Relaxed surfaces of Ca2Mg3Al (P63/mmc)

Miller indices refer to the conventional cell with roughly a = 6.0 Å, c = 9.9 Å. A slab's termination, or an adsorbate's site, needn't be the most stable one. Unless it was free, the lattice is the bulk crystal's, which may come from another functional.

A (11-22) slab (10 Al, 20 Ca and 30 Mg atoms), relaxed in r2SCAN+rVV10:
60
Lattice="10.571 0 0 0 11.3912 0 0 0 27.9032" pbc="T T F"
Mg 3.573 0.357 7.679
Ca 8.665 1.922 8.481
Ca 7.172 7.579 8.487
Mg 4.428 5.148 8.706
Mg 0.818 10.851 8.697
Mg 9.86 5.3 8.752
Mg 6.132 10.925 8.77
Al 5.252 2.292 9.032
Ca 3.387 8.445 8.986
Ca 1.805 2.835 9.093
Al 10.504 8.022 9.139
Mg 7.043 4.426 10.02
Mg 8.8 10.153 10.048
Ca 3.494 0.257 11.093
Ca 1.767 5.994 11.113
Al 10.556 0.772 11.339
Mg 9.698 3.607 11.315
Al 5.28 6.486 11.32
Mg 6.134 9.285 11.341
Mg 4.39 3.661 11.403
Mg 0.877 9.363 11.416
Ca 7.018 1.248 11.676
Ca 8.794 6.919 11.69
Mg 1.731 2.819 12.664
Mg 3.538 8.505 12.66
Ca 7.039 4.38 13.619
Ca 8.809 10.076 13.614
Mg 9.688 2.013 13.922
Mg 6.16 7.696 13.94
Mg 4.411 2.006 13.963
Al 0 4.851 13.952
Mg 0.883 7.689 13.981
Al 5.286 10.547 13.952
Ca 3.532 5.323 14.284
Ca 1.762 11.017 14.29
Mg 7.033 1.198 15.243
Mg 8.84 6.883 15.239
Ca 1.777 2.784 16.213
Ca 3.553 8.454 16.227
Mg 9.694 0.339 16.487
Mg 6.181 6.041 16.5
Mg 4.437 0.417 16.563
Al 5.291 3.217 16.583
Mg 0.873 6.096 16.588
Al 0.015 8.93 16.564
Ca 8.804 3.708 16.79
Ca 7.077 9.446 16.81
Mg 3.528 5.276 17.883
Mg 1.771 10.94 17.855
Al 0.067 1.68 18.764
Ca 8.766 6.868 18.811
Ca 7.184 1.257 18.917
Al 5.319 7.411 18.871
Mg 4.439 10.169 19.133
Mg 0.711 4.402 19.151
Mg 6.143 4.555 19.198
Mg 9.753 10.243 19.206
Ca 3.399 2.123 19.416
Ca 1.906 7.781 19.423
Mg 6.998 9.346 20.224

A (10-12) slab (6 Al, 12 Ca and 18 Mg atoms), relaxed in r2SCAN+rVV10:
36
Lattice="6.1032 0 0 0 14.2918 0 0 0 25.3244" pbc="T T F"
Ca 0 3.385 7.629
Mg 1.563 0.262 7.923
Mg 4.54 0.262 7.923
Ca 3.052 11.266 8.306
Mg 0 6.867 8.524
Al 3.052 2.442 9.191
Al 0 9.579 9.251
Mg 0 12.493 9.586
Ca 3.052 7.936 9.908
Mg 1.54 4.775 10.243
Mg 4.563 4.775 10.243
Ca 0 1.564 10.679
Ca 3.052 13.805 11.03
Mg 1.518 10.674 11.477
Mg 4.585 10.674 11.477
Ca 0 7.472 11.933
Mg 3.052 2.859 12.061
Al 3.052 5.8 12.662
Al 0 12.946 12.662
Mg 3.052 8.741 13.264
Ca 0 4.128 13.392
Mg 1.518 0.925 13.847
Mg 4.585 0.925 13.847
Ca 3.052 12.087 14.294
Ca 0 10.035 14.645
Mg 1.54 6.824 15.081
Mg 4.563 6.824 15.081
Ca 3.052 3.664 15.416
Mg 0 13.398 15.738
Al 0 2.02 16.073
Al 3.052 9.158 16.133
Mg 0 4.732 16.8
Ca 3.052 0.334 17.018
Mg 1.563 11.338 17.401
Mg 4.54 11.338 17.401
Ca 0 8.215 17.696

A (10-13) slab (16 Al, 32 Ca and 48 Mg atoms), relaxed in r2SCAN+rVV10:
96
Lattice="12.2064 0 0 3.0516 18.5456 0 0 0 25.9848" pbc="T T F"
Mg 3.06 4.361 7.895
Mg 9.145 4.361 7.897
Al 3.069 18.163 7.872
Ca 6.106 8.668 8.424
Ca 12.204 8.66 8.419
Mg 4.619 11.974 8.634
Mg 7.592 11.968 8.64
Mg 10.718 11.959 8.643
Mg 13.699 11.967 8.636
Ca 3.063 15.099 8.771
Ca 6.013 17.279 8.832
Ca 12.309 17.27 8.828
Ca 9.153 15.016 8.902
Mg 1.505 1.882 8.978
Mg 10.714 1.881 8.985
Al 3.053 6.898 9.019
Al 9.15 6.891 9.033
Mg 4.575 1.977 9.087
Mg 7.627 1.973 9.082
Ca 6.102 5.099 9.41
Ca 12.208 5.085 9.403
Mg 3.051 9.659 9.912
Mg 9.156 9.657 9.922
Al 12.221 14.041 10.127
Al 6.096 14.05 10.142
Mg 9.155 18.246 10.335
Mg 3.055 18.293 10.621
Ca 3.04 4.235 11.248
Ca 9.164 4.239 11.249
Mg 1.53 7.483 11.418
Mg 4.572 7.488 11.419
Mg 7.633 7.488 11.428
Mg 10.677 7.485 11.428
Ca 6.101 10.685 11.541
Ca 12.209 10.682 11.533
Al 6.084 2.47 11.647
Al 12.226 2.469 11.648
Ca 3.049 12.79 11.561
Ca 9.159 12.758 11.602
Mg 4.585 15.997 11.816
Mg 7.616 16.023 11.777
Mg 10.7 16.016 11.76
Mg 13.724 15.993 11.799
Ca 9.147 0.68 11.989
Ca 3.062 0.683 12.05
Mg 6.091 5.236 12.857
Mg 12.219 5.237 12.868
Al 3.053 9.515 12.983
Al 9.154 9.5 13.002
Mg 6.116 13.778 13.128
Mg 12.194 13.777 13.117
Ca 9.144 18.332 13.935
Ca 3.059 18.335 13.996
Mg 1.507 2.999 14.224
Mg 4.59 2.992 14.208
Mg 7.621 3.018 14.168
Mg 10.689 3.022 14.186
Al 6.123 16.545 14.338
Al 12.187 16.546 14.337
Ca 9.158 6.224 14.423
Ca 3.048 6.257 14.383
Ca 6.106 8.329 14.444
Ca 12.203 8.333 14.452
Mg 4.574 11.527 14.557
Mg 7.635 11.527 14.566
Mg 10.677 11.532 14.566
Mg 13.735 11.53 14.557
Ca 3.042 14.776 14.736
Ca 9.166 14.78 14.736
Mg 9.152 0.722 15.364
Mg 3.051 0.768 15.65
Al 6.111 4.964 15.843
Al 12.192 4.974 15.858
Mg 3.051 9.358 16.062
Mg 9.155 9.356 16.073
Ca 6.104 13.916 16.575
Ca 12.205 13.93 16.581
Mg 4.58 17.041 16.903
Mg 7.632 17.038 16.897
Al 3.056 12.124 16.952
Al 9.154 12.117 16.966
Mg 10.702 17.132 17.007
Mg 13.699 17.134 17
Ca 3.054 3.999 17.083
Ca 6.194 1.736 17.153
Ca 12.104 1.745 17.157
Ca 9.144 3.915 17.214
Mg 4.615 7.047 17.344
Mg 10.713 7.047 17.348
Mg 1.489 7.056 17.342
Mg 7.588 7.041 17.351
Ca 6.1 10.346 17.561
Ca 12.209 10.354 17.566
Al 9.137 0.851 18.113
Mg 3.061 14.654 18.087
Mg 9.146 14.653 18.09

A (11-22) slab (10 Al, 20 Ca and 30 Mg atoms), relaxed in r2SCAN+rVV10 with the first 22 atoms held:
60
Lattice="10.571 0 0 0 11.3912 0 0 0 26.9114" pbc="T T F"
Mg 7.039 4.456 11.672
Mg 8.818 10.151 11.672
Ca 3.524 0.323 12.663
Ca 1.762 6.019 12.663
Al 0 0.791 12.96
Mg 4.409 3.642 12.954
Mg 9.694 3.635 12.966
Al 5.286 6.486 12.96
Mg 0.877 9.338 12.954
Mg 6.162 9.33 12.966
Ca 7.047 1.258 13.256
Ca 8.809 6.954 13.256
Mg 1.754 2.821 14.248
Mg 3.532 8.516 14.248
Ca 7.047 4.384 15.24
Ca 8.809 10.079 15.24
Mg 4.409 2 15.543
Mg 9.694 2.007 15.53
Al 0 4.851 15.536
Mg 0.877 7.695 15.543
Mg 6.162 7.703 15.53
Al 5.286 10.547 15.536
Ca 3.407 3.536 7.514
Ca 1.878 9.231 7.514
Mg 6.094 1.084 7.732
Mg 0.666 1.221 7.745
Mg 9.762 6.78 7.732
Mg 4.619 6.917 7.745
Ca 7.194 4.369 8.003
Ca 8.662 10.065 8.003
Al 0.065 3.964 8.131
Al 5.221 9.66 8.131
Mg 3.48 0.389 9.065
Mg 1.806 6.085 9.065
Ca 8.793 1.906 10.094
Ca 7.064 7.602 10.094
Mg 4.456 5.231 10.328
Mg 0.83 10.927 10.328
Al 5.282 2.401 10.367
Mg 9.695 5.293 10.425
Al 0.004 8.097 10.367
Mg 6.162 10.989 10.425
Ca 1.764 2.872 10.702
Ca 3.522 8.568 10.702
Ca 3.505 5.361 15.813
Ca 1.78 11.057 15.813
Mg 7.015 1.197 16.878
Mg 8.842 6.893 16.878
Ca 1.788 2.808 17.82
Ca 3.498 8.504 17.82
Al 5.29 3.351 17.88
Al 10.567 9.047 17.88
Mg 9.692 0.406 18.133
Mg 6.165 6.102 18.133
Mg 4.432 0.481 18.226
Mg 0.854 6.177 18.226
Ca 8.671 3.731 18.44
Ca 7.185 9.427 18.44
Mg 3.609 5.265 19.228
Mg 1.677 10.96 19.228

A (21-33) slab (14 Al, 28 Ca and 42 Mg atoms), relaxed in r2SCAN+rVV10 with the first 31 atoms held:
84
Lattice="11.3912 0 0 -1.635 16.0645 0 0 0 26.4599" pbc="T T F"
Ca 4.384 5.084 11.163
Al 10.547 6.87 11.173
Ca 5.319 8.657 11.184
Mg 7.703 6.004 11.308
Mg 6.882 14.025 11.316
Ca 10.079 3.345 11.446
Mg 2.007 2.518 11.875
Al 4.851 1.653 12.021
Mg 7.695 0.789 12.168
Ca 9.379 16.026 12.597
Mg 1.186 5.346 12.726
Mg 0.365 13.367 12.734
Ca 2.749 10.714 12.859
Al 8.912 12.501 12.869
Ca 3.684 14.287 12.879
Mg 6.882 3.591 13.012
Mg 6.068 11.634 13.004
Ca 8.444 8.975 13.141
Mg 0.372 8.148 13.57
Al 3.216 7.283 13.717
Mg 6.06 6.419 13.863
Ca 9.379 5.592 14.292
Mg 0.365 2.933 14.43
Mg -0.449 10.976 14.422
Ca 2.749 0.28 14.554
Al 8.912 2.066 14.564
Ca 3.684 3.853 14.575
Mg 6.068 1.2 14.699
Mg 5.247 9.221 14.707
Ca 6.809 14.605 14.837
Mg -1.263 13.778 15.266
Mg 3.473 12.593 7.572
Ca 0.998 15.108 7.633
Mg 4.445 4.65 7.788
Ca 5.951 9.771 7.758
Ca 6.782 13.418 7.813
Mg 9.314 10.979 7.86
Ca 0.263 8.349 7.998
Mg 10.149 2.674 8.092
Al 0.634 11.773 8.107
Mg 3.593 7.349 8.462
Mg 9.244 5.59 8.67
Al 6.365 6.513 8.849
Mg 3.567 2.085 9.23
Ca 1.22 4.749 9.177
Mg 2.801 10.184 9.294
Mg 9.312 0.291 9.539
Ca 6.93 3.073 9.464
Mg 8.513 8.39 9.533
Ca 4.303 15.5 9.511
Al 0.734 1.163 9.587
Ca -1.401 13.751 9.876
Al 4.818 12.082 10.326
Mg 2.015 12.968 10.253
Mg 7.64 11.211 10.429
Ca -0.406 10.397 10.934
Mg 1.955 7.74 11.005
Mg 1.18 15.803 11.033
Al 1.588 12.915 15.442
Mg 4.407 12.047 15.504
Mg 10.129 8.574 15.994
Ca 7.798 11.221 15.955
Mg 10.94 0.539 16.195
Al 7.337 7.754 16.227
Ca 2.103 9.506 16.248
Ca 1.128 5.893 16.31
Mg 3.604 14.863 16.41
Mg 4.514 6.887 16.538
Ca 6.85 4.219 16.564
Al 1.693 2.421 16.887
Mg 10.215 3.337 17.035
Mg 4.449 1.649 17.275
Al 5.738 13.318 17.63
Ca 7.78 0.61 17.717
Mg 9.402 6.206 17.771
Mg 8.487 13.983 17.895
Mg 3.545 4.365 18.045
Ca -0.348 11.476 18.029
Ca 0.461 15.214 17.955
Ca 5.36 9.938 18.238
Mg 2.944 12.515 18.183
Al -0.018 8.182 18.436
Mg 8.653 9.048 18.579
Mg 2.659 7.592 18.869

A (21-34) slab (14 Al, 28 Ca and 42 Mg atoms), relaxed in r2SCAN+rVV10 with the first 34 atoms held:
84
Lattice="14.2918 0 0 6.4729 14.1282 0 0 0 26.3873" pbc="T T F"
Ca 4.239 4.983 11.194
Mg 10.031 12.136 11.348
Mg 7.443 3.463 11.603
Mg 17.825 10.515 11.61
Ca 8.779 8.813 11.706
Al 9.709 5.373 11.865
Al 12.946 12.438 11.865
Ca 10.64 1.934 12.023
Mg 1.594 0.232 12.12
Mg 11.976 7.284 12.127
Mg 15.861 12.739 12.382
Ca 15.18 5.764 12.536
Ca 14.621 9.41 12.731
Mg 13.94 2.436 12.884
Mg 7.443 0.814 13.147
Mg 17.825 7.891 13.139
Ca 19.161 13.241 13.243
Al 2.563 2.737 13.402
Al 5.8 9.801 13.402
Ca 6.731 6.361 13.56
Mg 11.976 4.66 13.656
Mg 8.067 11.712 13.664
Mg 5.479 3.038 13.919
Ca 11.27 10.192 14.072
Ca 10.712 13.838 14.267
Mg 10.031 6.863 14.421
Mg 3.533 5.242 14.683
Mg 13.916 12.318 14.676
Ca 8.779 3.54 14.78
Al 9.709 0.1 14.938
Al 12.946 7.165 14.938
Ca 17.113 10.789 15.097
Mg 11.976 2.011 15.2
Mg 8.067 9.087 15.193
Mg 5.357 1.157 7.694
Ca 4.772 6.564 8.043
Mg 3.513 3.323 8.27
Mg 7.468 8.819 8.514
Ca 8.636 14.017 8.614
Mg 11.38 1.596 8.693
Ca 10.563 7.323 8.918
Mg 11.879 12.486 8.925
Al 6.318 3.557 8.998
Al 9.525 10.632 9.049
Mg 15.895 5.558 9.06
Mg 9.327 3.846 9.196
Ca 15.198 10.887 9.446
Ca 8.086 0.564 9.64
Mg 13.965 7.661 9.806
Mg 7.447 6.074 10.001
Mg 17.806 13.145 10.043
Ca 12.68 4.357 10.16
Al 13.575 0.828 10.417
Al 16.794 7.962 10.427
Mg 1.495 2.81 10.497
Mg 11.985 9.944 10.531
Ca 6.64 11.585 10.519
Mg 5.438 8.303 10.805
Ca 4.724 1.316 10.983
Mg 15.855 7.439 15.4
Ca 0.935 0.515 15.579
Ca 14.68 4.151 15.798
Mg 6.179 11.3 15.994
Mg 3.608 2.713 16.345
Al 5.822 4.674 16.306
Ca 4.99 8.01 16.274
Mg 13.922 9.671 16.261
Al 9.108 11.661 16.371
Ca 6.744 1.246 16.741
Mg 18.451 13.47 16.749
Mg 8.127 6.254 16.799
Mg 11.927 11.969 17.012
Ca 11.436 4.842 17.247
Ca 10.726 8.66 17.33
Mg 10.116 1.572 17.602
Al 13.077 1.814 17.745
Al 16.375 8.933 17.723
Mg 14.022 7.096 17.842
Mg 9.974 14.108 17.764
Ca 15.326 12.311 17.864
Ca 2.979 5.631 18.105
Mg 18.423 10.771 18.276
Mg 1.446 2.316 18.459
Ca 6.804 13.084 18.736

A (21-33) slab (14 Al, 28 Ca and 42 Mg atoms), relaxed in r2SCAN+rVV10 with the first 28 atoms held:
84
Lattice="11.3912 0 0 -1.635 16.0645 0 0 0 26.8806" pbc="T T F"
Ca 10.079 3.345 11.308
Mg 2.007 2.518 11.737
Al 4.851 1.653 11.883
Mg 7.695 0.789 12.03
Ca 9.379 16.026 12.459
Mg 1.186 5.346 12.589
Mg 0.365 13.367 12.597
Ca 2.749 10.714 12.721
Al 8.912 12.501 12.731
Ca 3.684 14.287 12.741
Mg 6.882 3.591 12.874
Mg 6.068 11.634 12.866
Ca 8.444 8.975 13.004
Mg 0.372 8.148 13.432
Al 3.216 7.283 13.579
Mg 6.06 6.419 13.726
Ca 9.379 5.592 14.154
Mg 0.365 2.933 14.292
Mg -0.449 10.976 14.284
Ca 2.749 0.28 14.417
Al 8.912 2.066 14.427
Ca 3.684 3.853 14.437
Mg 6.068 1.2 14.561
Mg 5.247 9.221 14.569
Ca 6.809 14.605 14.699
Mg -1.263 13.778 15.128
Al 1.581 12.914 15.274
Mg 4.425 12.049 15.421
Mg 3.482 12.41 7.436
Ca 5.98 9.691 7.651
Mg 9.355 10.93 7.731
Ca 6.759 13.348 7.655
Ca 0.297 8.241 7.922
Mg 10.088 2.7 7.968
Al 0.711 11.505 8.04
Mg 3.689 7.102 8.35
Mg 9.215 5.607 8.538
Al 6.414 6.554 8.813
Mg 3.498 2.092 9.117
Ca 1.192 4.702 9.064
Ca 6.825 3.151 9.243
Mg 2.855 10.048 9.201
Ca 4.23 15.49 9.318
Mg 9.268 0.303 9.388
Mg 8.543 8.403 9.443
Ca -1.217 13.892 9.434
Al 0.659 1.284 9.55
Mg 2.035 12.923 10.088
Al 4.837 12.028 10.189
Mg 7.686 11.244 10.282
Ca -0.402 10.406 10.811
Mg 1.98 7.684 10.868
Mg 1.159 15.801 10.906
Al 10.543 6.855 11.005
Ca 4.363 5.064 11.053
Ca 5.317 8.653 11.086
Mg 6.873 14.008 11.105
Mg 7.741 6.007 11.219
Ca 7.801 11.199 15.841
Mg 10.076 8.543 15.92
Mg 10.962 0.567 16.042
Ca 2.069 9.479 16.117
Ca 1.101 5.856 16.179
Al 7.282 7.676 16.156
Ca 6.871 4.163 16.337
Mg 4.43 6.844 16.293
Mg 3.636 14.859 16.3
Al 1.71 2.46 16.77
Mg 10.218 3.323 16.927
Mg 4.459 1.652 17.139
Ca 7.791 0.656 17.594
Al 5.786 13.296 17.597
Mg 9.363 6.151 17.739
Mg 8.541 14.188 17.702
Ca 0.486 15.237 17.836
Ca -0.381 11.467 17.905
Mg 3.599 4.372 17.987
Mg 2.905 12.525 18.045
Ca 5.229 9.898 18.079
Al 0.028 8.133 18.303
Mg 8.606 8.948 18.613
Mg 2.738 7.448 18.825
Ca 6.146 6.461 19.145
Mg 7.721 11.839 19.186

A (10-16) slab (14 Al, 28 Ca and 42 Mg atoms), relaxed in r2SCAN+rVV10:
84
Lattice="6.1032 0 0 0 33.1395 0 0 0 25.2493" pbc="T T F"
Mg 1.514 1.337 7.478
Mg 4.589 1.337 7.478
Ca 3.052 11.01 7.595
Mg 3.052 17.081 8.017
Ca 3.052 25.98 7.998
Al 3.052 7.699 8.147
Ca 3.052 22.308 8.072
Mg 3.052 31.822 8.141
Al 0 23.975 8.16
Ca 3.052 4.412 8.357
Mg 1.525 14.382 8.532
Mg 4.578 14.382 8.532
Ca 0 6.547 8.761
Mg 1.566 29.208 8.903
Mg 4.537 29.208 8.903
Mg 0 11.889 9.288
Al 0 2.991 9.374
Mg 0 26.617 9.626
Ca 0 17.378 9.652
Al 3.052 19.331 9.714
Ca 0 21.085 9.722
Ca 0 32.32 9.804
Mg 1.533 9.341 10.057
Mg 4.57 9.341 10.057
Ca 3.052 1.318 10.444
Mg 1.508 24.19 10.629
Mg 4.595 24.19 10.629
Mg 3.052 6.896 10.848
Ca 3.052 12.422 11.002
Al 3.052 30.875 10.952
Al 0 14.286 11.173
Ca 3.052 16.098 11.242
Mg 1.511 4.385 11.5
Mg 4.592 4.385 11.5
Mg 3.052 21.68 11.483
Ca 3.052 27.287 11.487
Ca 0 29.334 11.976
Mg 0 1.859 12.186
Mg 1.537 19.174 12.272
Mg 4.566 19.174 12.272
Ca 0 7.404 12.58
Al 3.052 9.245 12.625
Al 0 25.815 12.625
Ca 0 11.087 12.669
Mg 1.537 32.456 12.978
Mg 4.566 32.456 12.978
Mg 0 16.631 13.063
Ca 0 22.296 13.273
Mg 1.511 14.106 13.75
Mg 4.592 14.106 13.75
Ca 3.052 24.344 13.762
Mg 3.052 29.95 13.767
Ca 3.052 2.392 14.007
Al 0 4.205 14.077
Ca 3.052 6.068 14.247
Al 3.052 20.755 14.297
Mg 3.052 11.594 14.402
Mg 1.508 27.44 14.62
Mg 4.595 27.44 14.62
Ca 3.052 17.173 14.805
Mg 1.533 9.15 15.192
Mg 4.57 9.15 15.192
Ca 0 19.31 15.445
Ca 0 30.545 15.527
Al 3.052 32.299 15.536
Ca 0 1.112 15.598
Mg 0 25.013 15.624
Al 0 15.5 15.875
Mg 0 6.601 15.961
Mg 1.566 22.422 16.347
Mg 4.537 22.422 16.347
Ca 0 11.944 16.488
Mg 1.525 4.109 16.718
Mg 4.578 4.109 16.718
Ca 3.052 14.078 16.892
Al 3.052 10.792 17.103
Mg 3.052 19.808 17.108
Al 0 27.655 17.09
Mg 3.052 1.41 17.232
Ca 3.052 29.322 17.177
Ca 3.052 25.651 17.251
Ca 3.052 7.48 17.654
Mg 1.514 17.154 17.771
Mg 4.589 17.154 17.771

A (10-11) slab (6 Al, 12 Ca and 18 Mg atoms), relaxed in r2SCAN+rVV10 with the first 12 atoms held:
36
Lattice="6.1032 0 0 3.0516 10.9748 0 0 0 28.2675" pbc="T T F"
Mg 1.533 3.354 12.142
Mg 4.57 3.354 12.142
Al 3.052 5.884 12.532
Mg 4.57 8.413 12.921
Mg 7.636 8.413 12.921
Ca 3.052 0.457 13.57
Ca 6.103 5.52 14.342
Mg 6.103 2.075 14.469
Al 3.052 10.098 14.848
Mg 3.052 7.147 15.227
Ca 3.052 3.702 15.353
Ca 6.103 8.765 16.125
Mg 4.638 5.97 7.545
Mg 7.568 5.97 7.545
Al 6.103 8.354 8.236
Mg 4.587 10.827 8.35
Mg 7.619 10.827 8.35
Ca 6.103 2.918 8.861
Ca 3.052 8.034 9.685
Mg 3.052 4.523 9.758
Al 3.052 1.625 10.247
Ca 6.103 6.185 10.698
Mg 6.103 9.701 10.693
Ca 6.103 0.338 11.488
Mg 1.517 0.844 16.829
Mg 4.587 0.844 16.829
Al 6.103 3.372 17.168
Mg 4.59 5.883 17.554
Mg 7.616 5.883 17.554
Ca 3.052 8.976 18.115
Ca 3.052 3.075 18.955
Al 6.103 7.643 19.312
Mg 6.103 10.509 19.272
Ca 6.103 1.299 19.982
Mg 6.103 4.724 19.97
Ca 3.052 6.47 20.629

A (10-13) slab (8 Al, 16 Ca and 24 Mg atoms), relaxed in r2SCAN+rVV10 with the first 21 atoms held:
48
Lattice="6.1032 0 0 3.0516 18.5456 0 0 0 25.7607" pbc="T T F"
Ca 3.052 4.288 11.181
Mg 1.533 7.511 11.391
Mg 4.57 7.511 11.391
Al 6.103 2.494 11.622
Ca 6.103 10.727 11.605
Ca 3.052 12.807 11.638
Mg 4.585 16.023 11.852
Mg 7.622 16.023 11.852
Ca 3.052 0.701 12.062
Mg 6.103 5.24 12.768
Al 3.052 9.507 12.992
Mg 6.103 13.774 13.217
Ca 3.052 18.314 13.923
Mg 1.519 2.992 14.132
Mg 4.585 2.992 14.132
Ca 3.052 6.208 14.347
Ca 6.103 8.288 14.379
Al 6.103 16.521 14.363
Mg 4.57 11.504 14.594
Mg 7.636 11.504 14.594
Ca 3.052 14.727 14.803
Mg 3.05 4.368 7.871
Al 3.05 18.19 7.86
Ca 6.103 8.738 8.433
Mg 4.619 12.033 8.701
Mg 7.588 12.032 8.703
Ca 6.102 17.298 8.711
Ca 3.05 15.154 8.837
Mg 1.497 1.909 8.983
Mg 4.605 1.907 8.981
Al 3.051 6.929 8.988
Ca 6.103 5.128 9.337
Mg 3.052 9.703 9.923
Al 6.104 14.082 10.215
Mg 3.052 18.321 10.598
Mg 3.053 0.757 15.589
Al 6.102 4.95 15.791
Mg 3.053 9.319 16.056
Ca 6.103 13.89 16.648
Mg 4.577 17.037 16.91
Mg 7.63 17.041 16.915
Ca 6.104 1.728 16.98
Ca 3.054 3.975 17.033
Al 3.052 12.075 17.004
Mg 1.49 7.01 17.313
Mg 4.614 7.009 17.312
Ca 6.104 10.29 17.562
Mg 3.052 14.629 18.135
